Relaxed structures from a DFT study of these cases:
- Sn on In's site with added H near the interface of amorphous HfO2 on amorphous In2O3
- Sn on In's site near the interface of amorphous HfO2 on amorphous In2O3

They can include metastable forms and reference structures, such as a clean host or a free molecule. Learned potentials proposed many of the starting structures, and made any amorphous part.

A periodic cell (HHf40In51O158Sn, charge +2), relaxed in HSE06:
251
Lattice="11 0 0 0 11 0 0 0 26.2338" pbc="T T T"
O 10.854 9.498 0.028
Hf 5.468 5.604 0.277
Hf 7.719 8.185 0.266
O 5.748 9.574 0.284
O 10.736 4.635 0.516
In 1.778 5.629 0.487
O 3.766 6.556 0.515
O 9.473 7.162 0.49
In 9.759 0.251 0.579
O 1.002 0.853 0.602
O 7.655 0.922 0.685
O 2.534 3.687 1.009
O 2.611 9.649 1.203
In 4.252 8.391 1.347
In 5.675 0.446 1.376
O 3.696 1.331 1.602
In 0.619 2.876 1.568
O 6.376 7.305 1.564
O 8.671 9.503 1.617
In 7.89 2.889 1.925
O 9.82 1.858 1.952
In 10.822 8.546 1.957
O 5.397 4.83 2.1
O 1.238 6.959 2.157
In 9.999 5.69 2.334
In 2.092 0.218 2.514
O 5.976 2.223 2.464
In 4.073 3.246 2.639
O 8.197 4.792 2.939
O 0.531 4.489 2.995
O 0.306 10.146 3.266
O 5.8 10.364 3.276
O 1.205 1.887 3.431
In 6.152 6.307 3.403
O 4.262 7.652 3.381
In 7.669 9.385 3.389
O 9.819 7.457 3.492
O 8.105 2.106 3.92
In 2.278 6.52 3.886
In 10.053 1.153 3.997
O 3.247 4.646 4.129
In 6.245 1.259 4.431
O 4.271 2.287 4.549
O 7.186 7.768 4.48
O 2.843 10.597 4.521
In 1.307 3.643 4.711
O 8.528 10.634 4.739
In 4.457 9.216 4.869
In 8.117 3.96 4.986
O 10.201 3.083 5.113
O 6.288 5.301 5.232
In 1.033 9.683 5.265
O 2.388 8.033 5.381
In 9.085 7.376 5.482
O 1.159 5.598 5.672
In 4.741 3.954 5.768
O 10.845 0.448 5.851
O 5.301 0.129 5.989
In 3.318 1.052 6.046
O 9.111 5.422 6.03
O 6.673 2.754 6.053
H 10.076 2.82 6.055
O 10.518 8.741 6.431
O 1.765 2.535 6.461
O 4.983 8.362 6.663
In 9.115 10.332 6.695
In 2.547 6.639 7.035
In 6.109 6.6 7.005
O 4.286 5.485 7.133
In 10.74 4.944 7.217
O 7.861 7.925 7.179
O 4.271 2.535 7.373
O 2.035 10.962 7.46
Sn 0.496 1.391 7.597
In 6.11 1.479 7.607
O 10.061 2.877 7.656
O 7.569 10.894 7.959
O 1.66 4.929 8.207
In 6 9.407 8.204
O 10.335 10.921 8.428
O 10.311 6.554 8.502
In 2.976 3.47 8.644
O 7.493 5.051 8.632
O 1.859 7.615 8.677
In 0.286 8.9 8.672
O 4.747 0.063 8.783
In 8.352 7.028 9.099
O 6.077 7.463 9.063
O 1.547 1.979 9.351
O 6.7 2.342 9.446
In 8.766 3.38 9.371
In 2.744 0.131 9.523
O 9.524 8.808 9.778
In 0.89 5.927 9.872
O 10.516 4.28 10.006
In 8.715 10.754 10.018
In 6.108 4.462 10.081
O 4.127 4.086 10.192
O 6.652 9.881 10.347
O 1.425 9.823 10.36
In 5.693 0.766 10.623
O 9.364 1.705 10.654
In 5.731 7.848 11.128
O 3.731 0.925 11.213
In 0.372 2.808 11.152
O 7.942 7.19 11.205
O 7.83 4.127 11.316
O 3.613 7.342 11.285
O 0.476 7.113 11.512
O 1.712 4.712 11.554
O 5.773 5.782 11.71
In 9.667 8.189 11.88
In 2.024 8.529 11.858
In 3.713 5.327 11.98
O 8.888 10.174 12.122
O 6.724 1.034 12.353
In 8.256 2.47 12.438
In 7.707 5.728 12.741
O 1.165 1.708 12.776
In 3.241 2.008 12.889
O 10.229 3.63 12.872
In 0.248 5.465 13.029
O 4.411 3.631 13.149
O 5.776 8.677 13.074
O 0.155 8.988 13.338
In 7.088 10.217 13.319
O 9.502 6.7 13.447
O 3.083 9.052 13.547
In 10.156 10.734 13.711
O 9.262 1.544 14.03
O 7.163 3.342 14.163
O 4.003 6.051 14.178
O 1.468 4.095 14.331
O 3.714 0.931 14.58
Hf 0.171 2.63 14.555
O 6.755 5.891 14.574
Hf 4.484 8.068 14.69
O 8.767 9.325 14.709
Hf 5.397 4.253 14.821
O 0.82 6.501 14.798
In 2.228 10.429 14.793
O 0.504 0.538 15.138
O 6.893 0.32 15.167
Hf 10.467 7.95 15.199
Hf 2.449 5.5 15.553
Hf 7.955 2.181 15.656
O 9.675 3.561 15.677
O 6.193 8.379 15.704
O 1.173 8.896 15.766
O 3.586 3.828 15.945
O 3.836 9.745 16.095
Hf 4.916 0.6 16.227
O 5.904 2.575 16.297
O 9.196 6.477 16.283
O 3.35 7.214 16.317
Hf 7.126 6.793 16.432
O 9.16 0.759 16.602
O 0.933 2.442 16.591
Hf 8.065 10.02 16.554
O 5.692 5.321 16.709
O 9.977 9.204 16.951
Hf 9.384 4.696 17.293
Hf 0.112 0.807 17.422
O 1.789 5.064 17.416
Hf 2.303 8.568 17.377
O 8.03 3.202 17.508
O 6.247 10.698 17.5
O 3.636 1.148 17.641
Hf 2.582 3.122 17.66
O 7.678 8.335 17.763
Hf 6.235 3.968 18.024
O 1.465 10.409 17.957
O 0.713 7.478 18.139
O 7.63 5.59 18.266
O 4.401 3.419 18.593
O 10.622 4.454 18.788
O 8.49 10.313 18.845
Hf 10.006 8.593 18.899
O 10.073 1.557 19.049
O 1.491 1.689 18.967
O 3.171 9.039 19.228
Hf 6.56 9.649 19.15
Hf 2.91 0.154 19.403
Hf 1.226 5.824 19.363
O 5.803 7.838 19.467
O 3.157 6.246 19.65
O 2.127 3.891 19.672
O 9.029 7.199 19.925
O 4.958 10.732 19.923
Hf 0.229 2.935 20.14
O 6.125 4.463 20.115
Hf 7.126 6.394 20.228
O 10.507 9.921 20.313
Hf 8.941 0.575 20.436
Hf 4.073 3.684 20.547
O 7.205 1.794 20.633
O 0.46 7.461 20.63
Hf 4.006 7.672 20.566
O 3.658 1.709 20.818
O 7.18 10.234 21.079
O 0.271 4.921 21.198
O 1.932 10.739 21.246
O 8.41 5.142 21.329
O 9.592 2.459 21.354
Hf 5.616 0.775 21.536
O 5.458 6.63 21.568
Hf 7.426 3.496 21.848
Hf 9.893 6.539 21.846
Hf 0.845 9.098 21.783
O 1.085 2.471 22.007
O 3.195 4.727 22.034
O 7.793 7.589 22.037
O 2.766 8.064 22.112
O 5.366 2.858 22.179
O 9.306 0.11 22.392
O 10.007 8.511 22.682
O 4.251 10.938 22.747
Hf 2.479 1.075 22.82
Hf 8.032 9.547 22.903
Hf 1.321 4.451 23.012
O 0.662 6.471 23.2
Hf 10.243 1.758 23.273
O 6.454 4.775 23.264
Hf 6.463 6.811 23.407
O 6.776 0.323 23.525
O 8.257 2.838 23.537
Hf 4.439 4.38 23.648
O 6.145 8.845 23.673
O 0.817 0.564 23.816
O 2.981 2.827 23.838
O 9.249 6.259 23.94
O 1.125 9.007 23.891
O 10.819 3.603 24.059
O 4.559 6.413 24.081
Hf 2.602 7.316 24.072
O 2.455 5.225 24.547
Hf 5 10.328 24.553
Hf 10.459 7.847 24.714
O 8.582 8.966 24.827
O 3.117 0.448 24.884
O 9.329 1.102 24.988
O 3.477 8.941 24.988
Hf 7.39 1.75 25.056
In 9.319 4.593 25.163
O 6.904 6.597 25.438
O 5.43 1.181 25.543
O 4.873 3.928 25.584
O 1.207 7.309 25.649
Hf 1.738 10.153 25.571
In 3.469 2.264 25.894
O 7.792 3.583 26.135

A periodic cell (Hf40In52O158), relaxed in r2SCAN:
250
Lattice="11 0 0 0 11 0 0 0 26.2338" pbc="T T T"
Hf 7.695 8.176 0.221
O 5.812 9.517 0.248
Hf 5.547 5.498 0.289
In 1.798 5.648 0.45
O 9.486 7.188 0.415
O 10.72 4.656 0.524
O 3.845 6.469 0.526
In 9.78 0.278 0.628
O 1.023 0.831 0.588
O 7.665 0.945 0.718
O 2.578 3.684 0.94
O 2.685 9.612 1.173
In 5.683 0.378 1.399
In 4.328 8.324 1.376
In 0.683 2.893 1.484
O 3.71 1.302 1.59
O 6.431 7.233 1.599
O 8.615 9.502 1.599
O 9.846 1.974 1.928
In 10.718 8.525 1.889
In 7.855 2.886 1.994
O 5.507 4.639 2.073
O 1.162 6.989 2.081
In 10.049 5.641 2.42
In 2.094 0.161 2.492
O 6.031 2.049 2.626
In 4.14 3.085 2.707
O 0.76 4.571 2.929
O 8.211 4.773 3.001
O 0.213 10.173 3.128
O 5.61 10.157 3.187
O 4.201 7.444 3.339
In 7.536 9.25 3.328
O 1.27 1.905 3.355
In 6.235 6.088 3.423
O 9.688 7.479 3.455
In 2.254 6.398 3.758
In 10.19 1.439 4.026
O 8.181 2.059 3.994
O 3.37 4.5 4.111
O 6.998 7.686 4.486
O 2.712 10.566 4.51
In 6.324 0.993 4.595
O 4.33 2.022 4.641
In 1.425 3.595 4.683
In 4.265 9.031 4.81
O 7.961 10.541 4.884
In 0.84 9.636 5.129
O 10.351 3.277 5.165
In 8.187 3.811 5.157
O 2.242 8.038 5.196
O 6.274 5.094 5.297
O 1.258 5.608 5.538
In 8.899 7.447 5.464
O 10.691 0.4 5.742
In 4.746 3.73 5.806
O 8.984 5.511 5.962
O 5.126 10.689 6.101
In 3.24 0.877 6.156
O 6.703 2.5 6.173
O 1.869 2.533 6.442
O 10.331 8.766 6.366
O 4.6 7.936 6.626
In 8.965 10.398 6.694
In 10.71 4.828 6.85
In 2.613 6.703 6.906
In 6.011 6.371 7.139
O 7.622 7.997 7.112
O 4.149 5.222 7.183
In 0.309 1.595 7.541
O 4.248 2.353 7.476
O 1.895 10.86 7.588
O 9.886 3.128 7.836
In 5.71 9.406 7.849
In 6.112 1.504 7.914
O 1.509 4.986 8.08
O 7.415 10.817 8.084
O 10.128 0.052 8.397
O 1.581 7.684 8.407
In 2.944 3.605 8.538
O 7.197 5.215 8.594
O 9.85 6.011 8.564
In 0.452 9.375 8.584
In 8.204 7.263 9.034
O 4.729 10.984 8.982
O 5.971 7.727 9.079
O 1.536 2.115 9.37
In 9.052 4.06 9.459
In 2.73 0.347 9.611
In 0.692 6.141 9.572
O 9.642 8.806 9.648
O 6.512 2.334 9.748
In 8.656 10.845 10.032
O 4.055 4.354 10.074
In 6.077 4.392 10.168
O 1.458 9.923 10.416
O 10.77 4.518 10.584
O 9.429 1.802 10.676
In 5.554 0.81 10.926
O 6.689 10.011 10.856
In 0.416 2.608 11.167
O 7.961 7.309 11.164
In 5.734 7.983 11.166
O 7.941 4.271 11.27
O 3.639 7.389 11.274
O 3.58 1.143 11.385
O 0.651 7.04 11.417
O 5.816 5.857 11.713
In 9.796 8.196 11.72
O 2.015 4.153 11.933
In 2.072 8.574 11.887
In 3.757 5.37 11.969
O 9.056 10.191 12.075
In 8.353 2.551 12.416
O 6.783 1.182 12.523
In 0.305 5.29 12.728
In 7.716 5.847 12.728
O 0.954 1.401 12.874
O 10.272 3.527 12.997
In 2.986 2.384 13.05
O 4.611 3.662 13.136
O 5.877 8.641 13.21
O 0.256 8.955 13.202
In 7.204 10.249 13.207
O 9.6 6.698 13.301
In 10.405 10.836 13.517
O 3.152 9.07 13.585
O 9.231 1.478 14.066
O 7.285 3.528 14.147
O 4.056 6.057 14.182
O 1.634 3.782 14.449
O 0.915 6.341 14.501
O 3.647 1.055 14.607
O 6.816 6.044 14.586
Hf 0.131 2.551 14.688
Hf 4.554 8.081 14.74
Hf 5.474 4.332 14.797
O 8.931 9.273 14.787
In 2.252 10.459 14.813
Hf 10.529 7.798 14.942
O 6.918 0.311 15.157
O 0.485 0.466 15.259
Hf 2.475 5.459 15.501
Hf 7.944 2.219 15.603
O 9.691 3.6 15.691
O 1.122 8.768 15.698
O 6.185 8.409 15.889
O 3.669 3.873 15.983
O 3.859 9.757 16.075
Hf 4.938 0.635 16.163
O 5.925 2.615 16.233
O 9.333 6.512 16.232
O 3.34 7.186 16.316
Hf 7.222 6.857 16.44
Hf 8.167 10.119 16.538
O 9.114 0.912 16.648
O 0.879 2.402 16.706
O 5.752 5.408 16.71
O 10.167 9.714 17.189
Hf 9.422 4.717 17.294
Hf 2.272 8.534 17.34
O 1.736 5.067 17.358
Hf 0.065 0.676 17.479
O 8.028 3.256 17.494
O 6.254 10.701 17.472
O 3.698 1.195 17.633
Hf 2.579 3.099 17.623
O 7.98 8.387 17.745
O 1.654 10.436 17.831
Hf 6.245 4.022 17.997
O 0.676 7.492 18.145
O 7.692 5.646 18.255
O 4.415 3.454 18.57
O 10.615 4.455 18.82
Hf 9.981 8.629 18.864
O 8.408 10.422 18.912
O 1.496 1.616 19.039
O 10.061 1.563 19.099
Hf 6.551 9.689 19.127
O 3.19 9.001 19.194
Hf 2.943 0.145 19.35
Hf 1.223 5.817 19.345
O 5.865 7.824 19.365
O 2.123 3.873 19.625
O 3.177 6.201 19.619
O 4.965 10.741 19.91
O 9.067 7.191 19.951
Hf 0.242 2.915 20.136
O 6.159 4.476 20.095
Hf 7.166 6.404 20.208
O 10.523 9.924 20.29
Hf 8.916 0.617 20.467
Hf 4.084 3.695 20.514
Hf 4.034 7.653 20.5
O 7.201 1.815 20.64
O 0.518 7.433 20.643
O 3.685 1.724 20.804
O 7.132 10.243 21.116
O 0.296 4.915 21.205
O 1.971 10.726 21.228
O 8.436 5.143 21.331
O 9.575 2.509 21.396
Hf 5.606 0.794 21.533
O 5.491 6.648 21.521
Hf 0.87 9.096 21.741
Hf 9.919 6.538 21.832
Hf 7.458 3.506 21.855
O 1.084 2.462 22.008
O 3.188 4.729 22.006
O 7.804 7.606 22.024
O 2.811 8.053 22.058
O 5.378 2.881 22.18
O 9.31 0.125 22.413
O 10.025 8.523 22.66
O 4.264 10.937 22.745
Hf 2.471 1.056 22.808
Hf 8.039 9.553 22.888
Hf 1.328 4.442 23.01
O 6.473 4.793 23.246
O 0.67 6.468 23.212
Hf 10.248 1.774 23.298
Hf 6.471 6.821 23.378
O 6.79 0.35 23.557
O 8.256 2.887 23.588
Hf 4.454 4.381 23.608
O 6.152 8.849 23.662
O 0.811 0.573 23.817
O 2.99 2.817 23.809
O 1.166 9.022 23.836
O 9.244 6.269 23.923
O 4.554 6.424 23.994
Hf 2.629 7.316 24.01
O 10.832 3.615 24.088
O 2.472 5.228 24.537
Hf 5.015 10.319 24.548
Hf 10.47 7.856 24.69
O 8.582 8.975 24.804
O 3.115 0.42 24.875
O 9.335 1.145 25.027
O 3.519 8.911 24.955
Hf 7.384 1.764 25.084
In 9.281 4.608 25.174
O 6.897 6.577 25.416
O 4.911 3.889 25.523
O 5.431 1.153 25.584
O 1.258 7.371 25.623
Hf 1.764 10.092 25.568
In 3.481 2.248 25.869
O 7.715 3.637 26.183
O 10.842 9.525 26.204

A periodic cell (HHf40In51O158Sn, charge +2), relaxed in r2SCAN:
251
Lattice="11 0 0 0 11 0 0 0 26.2338" pbc="T T T"
O 7.776 3.693 0.007
O 10.879 9.505 0.013
Hf 7.723 8.119 0.207
Hf 5.741 5.386 0.335
O 9.549 7.152 0.266
O 5.824 9.422 0.32
O 10.988 4.584 0.449
In 1.861 5.653 0.468
O 4.001 6.328 0.497
In 9.81 0.238 0.639
O 1.044 0.848 0.59
O 7.711 0.904 0.755
O 2.714 3.658 1.007
O 2.732 9.697 1.117
In 4.175 8.235 1.239
In 5.716 0.316 1.415
In 0.751 2.905 1.423
O 3.774 1.258 1.612
O 6.673 7.029 1.601
O 8.691 9.357 1.651
In 10.771 8.294 1.847
O 9.895 1.99 1.915
O 1.598 7.229 1.992
In 7.909 2.86 2.055
O 5.625 4.545 2.141
In 2.106 0.162 2.461
O 6.094 1.985 2.672
In 4.192 3.053 2.7
O 1.036 4.768 2.943
O 0.195 10.181 3.103
O 8.238 4.676 3.216
O 1.359 1.951 3.33
O 4.348 7.464 3.281
In 7.542 9.222 3.323
O 5.662 10.188 3.307
In 6.402 6.004 3.444
In 10.181 5.342 3.645
In 2.427 6.388 3.687
O 10.117 7.46 3.752
In 10.284 1.412 3.944
O 8.252 1.948 4.09
O 3.503 4.509 4.185
O 7.189 7.609 4.476
O 2.693 10.529 4.528
In 6.366 0.948 4.592
O 4.333 2.01 4.665
In 1.564 3.601 4.684
In 4.296 9.034 4.743
O 10.409 3.419 4.779
In 0.812 9.499 5.006
O 7.967 10.414 4.962
O 2.292 7.977 5.148
In 8.241 3.691 5.321
O 6.396 5.076 5.398
O 1.287 5.541 5.645
In 8.961 7.524 5.606
O 10.741 0.502 5.779
In 4.823 3.73 5.807
O 9.286 5.505 5.808
In 3.235 0.859 6.122
O 6.718 2.464 6.212
O 5.148 10.744 6.191
O 1.779 2.547 6.499
O 10.413 8.855 6.5
O 4.661 7.945 6.554
In 9.011 10.507 6.702
In 2.68 6.719 6.873
In 10.838 4.923 7.12
In 6.037 6.364 7.126
O 4.203 5.209 7.226
O 7.626 7.9 7.19
O 4.211 2.344 7.444
Sn 0.365 1.528 7.543
O 9.891 3.013 7.566
O 1.857 10.98 7.617
In 6.021 1.388 7.851
In 5.7 9.37 7.857
O 7.428 10.789 8.092
O 1.631 5.08 8.266
O 10.182 0.124 8.416
O 1.837 7.79 8.436
In 2.978 3.581 8.53
O 7.295 5.178 8.595
O 10.11 6.36 8.551
In 0.369 9.218 8.616
O 4.687 10.982 9.005
In 8.228 7.204 9.095
O 5.883 7.675 9.079
O 1.433 2.143 9.314
H 10.221 5.641 9.299
In 8.678 3.462 9.371
In 2.657 0.336 9.642
O 6.616 2.415 9.58
O 9.526 8.892 9.649
In 1.627 6.269 9.95
O 10.373 4.438 10.035
In 8.594 10.831 10.02
O 4.005 4.27 10.164
In 6.007 4.525 10.151
O 1.377 9.923 10.425
O 9.301 1.808 10.649
O 6.639 10.023 10.815
In 5.56 0.85 10.87
In 0.309 2.917 11.085
O 3.264 7.243 11.12
In 5.698 8.038 11.134
O 7.88 7.33 11.166
O 3.579 1.21 11.321
O 7.755 4.276 11.329
O 0.423 7.159 11.385
O 1.7 4.721 11.555
O 5.686 5.973 11.698
In 9.668 8.269 11.78
In 1.921 8.628 11.984
O 9.014 10.276 12.048
In 3.701 5.353 12.1
O 6.731 1.189 12.494
In 8.254 2.615 12.462
O 0.925 1.595 12.713
In 7.621 5.889 12.75
O 10.215 3.696 12.872
In 0.162 5.538 12.88
In 2.998 2.252 13.08
O 4.499 3.656 13.142
O 5.801 8.665 13.147
In 7.173 10.258 13.233
O 0.19 9.045 13.278
O 9.46 6.815 13.375
In 10.424 10.974 13.389
O 3.154 9.09 13.549
O 9.258 1.588 14.024
O 7.214 3.504 14.204
O 1.636 3.901 14.196
O 3.958 6.094 14.158
O 3.656 1.011 14.604
Hf 0.126 2.665 14.599
O 6.663 6.041 14.58
O 8.776 9.354 14.64
O 0.761 6.423 14.691
Hf 4.538 8.104 14.753
Hf 5.409 4.306 14.856
In 2.253 10.444 14.856
O 6.895 0.363 15.143
O 0.506 0.561 15.131
Hf 10.431 8.028 15.132
Hf 2.407 5.511 15.516
Hf 7.948 2.211 15.638
O 9.693 3.643 15.655
O 1.205 8.822 15.696
O 6.229 8.461 15.798
O 3.591 3.878 15.937
O 3.883 9.749 16.077
Hf 4.934 0.637 16.204
O 9.211 6.536 16.238
O 5.904 2.612 16.274
O 3.342 7.188 16.322
Hf 7.154 6.845 16.463
Hf 8.079 10.069 16.48
O 9.147 0.825 16.593
O 0.902 2.465 16.597
O 5.712 5.362 16.73
O 10.03 9.327 16.875
Hf 9.402 4.748 17.291
Hf 0.095 0.799 17.412
O 1.717 5.071 17.357
Hf 2.26 8.524 17.387
O 8.052 3.238 17.486
O 6.257 10.732 17.48
O 3.658 1.183 17.624
Hf 2.572 3.143 17.656
O 7.825 8.376 17.761
O 1.516 10.429 17.844
Hf 6.256 3.992 18.032
O 0.653 7.49 18.113
O 7.665 5.626 18.252
O 4.404 3.455 18.559
O 10.606 4.462 18.795
Hf 9.919 8.63 18.814
O 8.494 10.381 18.819
O 10.075 1.576 19.048
O 1.493 1.687 18.953
Hf 6.577 9.687 19.128
O 3.16 9.066 19.183
Hf 2.922 0.167 19.368
Hf 1.202 5.837 19.366
O 5.835 7.852 19.351
O 3.138 6.296 19.542
O 2.13 3.908 19.637
O 9.057 7.209 19.906
O 4.963 10.726 19.91
Hf 0.233 2.939 20.142
O 6.143 4.471 20.094
Hf 7.15 6.412 20.211
O 10.515 9.914 20.24
Hf 8.943 0.604 20.437
Hf 4.095 3.675 20.53
Hf 4.025 7.69 20.483
O 7.207 1.806 20.602
O 0.507 7.425 20.63
O 3.673 1.709 20.783
O 7.19 10.251 21.067
O 0.283 4.911 21.19
O 1.932 10.766 21.21
O 8.432 5.141 21.29
O 9.578 2.494 21.362
Hf 5.622 0.785 21.53
O 5.476 6.663 21.474
Hf 0.853 9.104 21.71
Hf 7.453 3.499 21.842
Hf 9.91 6.531 21.834
O 1.087 2.469 22.001
O 3.193 4.722 21.984
O 7.8 7.597 22.001
O 2.795 8.094 22.023
O 5.374 2.856 22.157
O 9.335 0.125 22.386
O 10.024 8.524 22.628
O 4.267 10.929 22.741
Hf 2.469 1.066 22.823
Hf 8.062 9.556 22.89
Hf 1.324 4.442 23.016
O 6.452 4.801 23.193
O 0.696 6.474 23.179
Hf 10.23 1.794 23.303
Hf 6.442 6.826 23.348
O 6.797 0.343 23.547
O 8.211 2.814 23.549
Hf 4.442 4.399 23.619
O 6.165 8.855 23.646
O 2.994 2.822 23.817
O 1.171 9.056 23.806
O 0.816 0.61 23.853
O 9.279 6.27 23.899
O 4.526 6.452 23.901
O 10.773 3.656 24.03
Hf 2.621 7.321 23.971
O 2.498 5.225 24.523
Hf 5.029 10.31 24.537
Hf 10.486 7.87 24.669
O 8.606 9.01 24.796
O 3.144 0.431 24.865
O 9.346 1.149 25.044
O 3.531 8.896 24.969
Hf 7.412 1.773 25.1
In 9.415 4.75 25.34
O 6.902 6.572 25.361
O 5.013 3.838 25.494
Hf 1.759 10.118 25.536
O 5.481 1.095 25.616
O 1.29 7.372 25.591
In 3.551 2.236 25.878

A periodic cell (HHf40In51O158Sn, charge +2), relaxed in r2SCAN:
251
Lattice="11 0 0 0 11 0 0 0 26.2338" pbc="T T T"
O 10.879 9.504 0.021
Hf 7.721 8.145 0.195
Hf 5.628 5.448 0.305
O 9.527 7.164 0.276
O 5.833 9.476 0.281
O 10.963 4.585 0.435
In 1.816 5.676 0.505
O 3.918 6.398 0.528
In 9.819 0.243 0.635
O 1.051 0.836 0.596
O 7.713 0.901 0.756
O 2.701 3.667 1.005
O 2.763 9.662 1.14
In 4.29 8.27 1.326
In 5.711 0.346 1.397
In 0.741 2.904 1.413
O 3.764 1.266 1.607
O 6.523 7.176 1.616
O 8.68 9.363 1.654
O 9.894 1.994 1.919
In 10.732 8.316 1.868
In 7.908 2.864 2.018
O 5.597 4.595 2.103
O 1.506 7.207 2.054
In 2.105 0.147 2.459
O 6.086 2.019 2.658
In 4.188 3.073 2.674
O 0.992 4.721 2.918
O 0.185 10.177 3.113
O 8.202 4.693 3.177
O 1.333 1.928 3.328
In 7.512 9.22 3.313
O 5.632 10.184 3.269
In 6.328 6.044 3.435
O 4.309 7.451 3.354
In 10.152 5.348 3.6
In 2.377 6.404 3.736
O 10.051 7.455 3.748
In 10.27 1.426 3.957
O 8.242 1.966 4.068
O 3.491 4.511 4.162
O 7.14 7.623 4.484
O 2.684 10.522 4.521
In 6.345 0.948 4.565
O 4.312 2.01 4.644
In 1.574 3.576 4.646
O 10.402 3.443 4.848
In 4.275 9.028 4.799
O 7.951 10.432 4.943
In 0.798 9.516 5.025
O 2.267 7.996 5.227
In 8.158 3.721 5.254
O 6.341 5.087 5.382
O 1.294 5.55 5.573
In 8.924 7.529 5.605
O 10.721 0.493 5.784
In 4.782 3.725 5.8
O 9.217 5.506 5.758
In 3.227 0.851 6.106
O 6.684 2.466 6.179
O 5.141 10.721 6.166
O 1.759 2.501 6.459
O 10.387 8.847 6.499
O 4.628 7.93 6.613
In 8.995 10.499 6.695
In 10.8 4.809 6.939
In 2.632 6.699 6.937
O 4.17 5.189 7.244
In 6.011 6.345 7.152
O 7.599 7.912 7.19
O 4.195 2.326 7.437
Sn 0.37 1.5 7.554
O 9.884 2.963 7.604
O 1.851 10.939 7.604
In 6.019 1.377 7.82
In 5.722 9.346 7.869
O 1.555 4.959 8.144
O 7.431 10.782 8.092
O 10.18 0.094 8.421
O 10.017 6.268 8.449
O 1.68 7.629 8.523
In 2.991 3.579 8.55
O 7.292 5.157 8.594
In 0.377 9.215 8.62
O 4.699 10.96 8.966
H 9.982 5.519 9.128
In 8.173 7.222 9.117
O 5.91 7.643 9.097
O 1.443 2.116 9.316
In 8.692 3.42 9.377
In 2.675 0.312 9.622
O 6.639 2.383 9.554
O 9.543 8.844 9.665
In 1.059 6.008 9.846
In 8.615 10.794 10.033
O 10.421 4.434 10.053
O 4.031 4.189 10.19
In 6.026 4.487 10.163
O 1.392 9.912 10.404
O 9.331 1.788 10.649
In 5.593 0.816 10.821
O 6.641 9.982 10.805
In 0.317 2.856 11.121
O 7.894 7.31 11.196
O 3.479 7.374 11.211
In 5.609 7.995 11.163
O 3.621 1.152 11.29
O 7.804 4.245 11.297
O 0.446 7.136 11.445
O 1.687 4.723 11.533
O 5.721 5.904 11.714
In 9.677 8.246 11.82
In 1.963 8.596 11.932
In 3.676 5.4 12.034
O 9.004 10.258 12.064
O 6.725 1.186 12.469
In 8.264 2.593 12.461
O 1.016 1.651 12.76
In 7.643 5.858 12.754
O 10.209 3.677 12.863
In 3.062 2.213 13.022
In 0.202 5.502 12.976
O 4.457 3.689 13.131
O 5.807 8.651 13.168
In 7.129 10.251 13.206
O 0.204 9.012 13.293
O 9.478 6.78 13.413
O 3.142 9.084 13.557
In 10.262 10.832 13.616
O 9.263 1.593 14.032
O 7.2 3.487 14.184
O 1.556 4.017 14.235
O 3.968 6.101 14.166
O 3.671 1.01 14.595
Hf 0.145 2.656 14.587
O 6.687 6.023 14.589
O 8.804 9.389 14.637
Hf 5.397 4.314 14.837
O 0.779 6.464 14.758
Hf 4.53 8.112 14.753
In 2.252 10.451 14.823
O 6.892 0.355 15.137
O 0.509 0.558 15.156
Hf 10.454 7.998 15.169
Hf 2.429 5.522 15.54
Hf 7.943 2.214 15.639
O 9.687 3.632 15.653
O 1.201 8.86 15.721
O 6.242 8.463 15.799
O 3.583 3.866 15.929
O 3.875 9.763 16.083
Hf 4.928 0.639 16.207
O 5.901 2.614 16.271
O 9.208 6.53 16.26
O 3.355 7.207 16.343
Hf 7.145 6.836 16.468
Hf 8.06 10.064 16.498
O 9.145 0.813 16.586
O 0.909 2.47 16.592
O 5.697 5.36 16.728
O 10.01 9.305 16.885
Hf 9.399 4.737 17.291
Hf 0.099 0.809 17.419
O 1.743 5.078 17.383
Hf 2.267 8.544 17.394
O 8.046 3.231 17.49
O 6.252 10.735 17.485
O 3.65 1.182 17.627
Hf 2.571 3.143 17.66
O 7.806 8.368 17.779
O 1.498 10.431 17.884
Hf 6.248 3.99 18.027
O 0.661 7.496 18.121
O 7.656 5.618 18.255
O 4.4 3.453 18.563
O 10.611 4.465 18.793
Hf 9.921 8.625 18.824
O 8.487 10.38 18.815
O 10.07 1.581 19.046
O 1.488 1.696 18.954
Hf 6.569 9.683 19.135
O 3.161 9.06 19.205
Hf 2.918 0.169 19.379
Hf 1.208 5.841 19.372
O 5.828 7.85 19.379
O 2.127 3.906 19.65
O 3.149 6.277 19.578
O 9.063 7.194 19.906
O 4.958 10.733 19.909
Hf 0.23 2.945 20.146
O 6.136 4.474 20.095
Hf 7.146 6.409 20.213
O 10.502 9.912 20.253
Hf 8.939 0.604 20.432
Hf 4.085 3.685 20.531
Hf 4.025 7.682 20.51
O 7.201 1.805 20.598
O 0.51 7.43 20.643
O 3.667 1.715 20.785
O 7.184 10.249 21.064
O 0.28 4.917 21.195
O 1.928 10.764 21.215
O 8.425 5.143 21.301
O 9.575 2.494 21.356
Hf 5.613 0.79 21.529
O 5.478 6.652 21.509
Hf 0.851 9.105 21.726
Hf 7.45 3.494 21.838
Hf 9.905 6.534 21.837
O 1.084 2.47 22.004
O 3.191 4.729 21.998
O 7.8 7.603 21.993
O 2.793 8.077 22.05
O 5.368 2.86 22.157
O 9.326 0.126 22.382
O 10.02 8.527 22.639
O 4.261 10.931 22.738
Hf 2.463 1.063 22.828
Hf 8.053 9.558 22.884
Hf 1.318 4.446 23.025
O 6.462 4.783 23.216
O 0.665 6.468 23.21
Hf 10.231 1.787 23.295
Hf 6.479 6.807 23.365
O 6.791 0.329 23.538
O 8.212 2.795 23.534
Hf 4.444 4.392 23.618
O 6.17 8.836 23.657
O 0.81 0.601 23.842
O 2.99 2.819 23.822
O 1.168 9.046 23.819
O 9.231 6.283 23.899
O 10.762 3.653 24.023
O 4.559 6.431 23.97
Hf 2.632 7.313 23.998
O 2.49 5.228 24.53
Hf 5.032 10.31 24.534
Hf 10.482 7.872 24.676
O 8.602 9.024 24.8
O 3.136 0.418 24.875
O 9.352 1.135 25.038
O 3.538 8.898 24.951
Hf 7.421 1.766 25.093
In 9.396 4.741 25.317
O 6.909 6.563 25.402
O 4.977 3.859 25.512
O 5.476 1.124 25.596
O 1.289 7.392 25.609
Hf 1.78 10.079 25.558
In 3.531 2.234 25.875
O 7.801 3.644 26.207
